Relaxed structures: Mo(110) on Y2SiO5(001) (X2 oxyorthosilicate structure)

The metal film is strained to fit the substrate, and the learned potential PET-MAD placed it. DFT then relaxed the substrate's upper half and the film's two nearest planes, with the rest of the film rigid.

The substrate's slab alone (20 O, 4 Si and 8 Y atoms), relaxed in r2SCAN+rVV10:
32
Lattice="-2.8204 6.0694 0 -7.9408 0 0 0 0 27.648" pbc="T T F"
O -3.826 5.822 5.5
Y -9.522 5.011 5.669
O -8.597 3.099 5.752
O -5.97 0.931 6.25
Y -2.025 1.644 6.514
O -5.805 4.149 6.462
Si -4.363 4.751 6.63
O -3.113 3.674 6.711
Si -5.326 0.547 7.696
Y -7.203 3.061 7.683
O -3.75 0.838 7.824
O -8.538 4.999 7.769
O -4.141 5.596 8.027
O -1.315 2.332 8.432
O -6.22 1.272 8.832
Y -2.437 4.365 9.018
Y -2.341 0.82 9.632
O -6.615 3.752 9.757
O -3.503 2.805 10.244
O -3.487 5.618 10.629
O -4.192 0.084 10.855
O -9.008 4.284 10.864
Si -7.418 4.538 10.919
Y -5.558 2.046 10.982
Si -0.435 0.364 12.038
O -1.68 1.449 11.966
O -6.929 0.946 12.223
Y -2.791 3.458 12.167
O -6.699 4.119 12.324
O -4.146 1.977 12.905
Y -3.216 0.069 12.951
O -3.802 5.353 13.157

The strained film alone (28 Mo atoms), relaxed in r2SCAN+rVV10:
28
Lattice="-2.8204 6.0694 0 -7.9408 0 0 0 0 27.648" pbc="T T F"
Mo -3.306 0.435 15.423
Mo -8.247 1.302 15.423
Mo -5.246 2.169 15.423
Mo -2.246 3.036 15.423
Mo -7.186 3.903 15.423
Mo -4.186 4.77 15.423
Mo -9.127 5.638 15.423
Mo -4.806 0.002 17.574
Mo -1.806 0.869 17.574
Mo -6.747 1.736 17.574
Mo -3.746 2.603 17.574
Mo -8.687 3.47 17.574
Mo -5.687 4.337 17.574
Mo -2.686 5.204 17.574
Mo -3.305 0.435 19.806
Mo -8.245 1.302 19.806
Mo -5.245 2.169 19.806
Mo -2.245 3.036 19.806
Mo -7.185 3.903 19.806
Mo -4.185 4.77 19.806
Mo -9.126 5.638 19.806
Mo -4.805 0.002 22.029
Mo -1.805 0.869 22.029
Mo -6.745 1.736 22.029
Mo -3.745 2.603 22.029
Mo -8.686 3.47 22.029
Mo -5.685 4.337 22.029
Mo -2.685 5.204 22.029
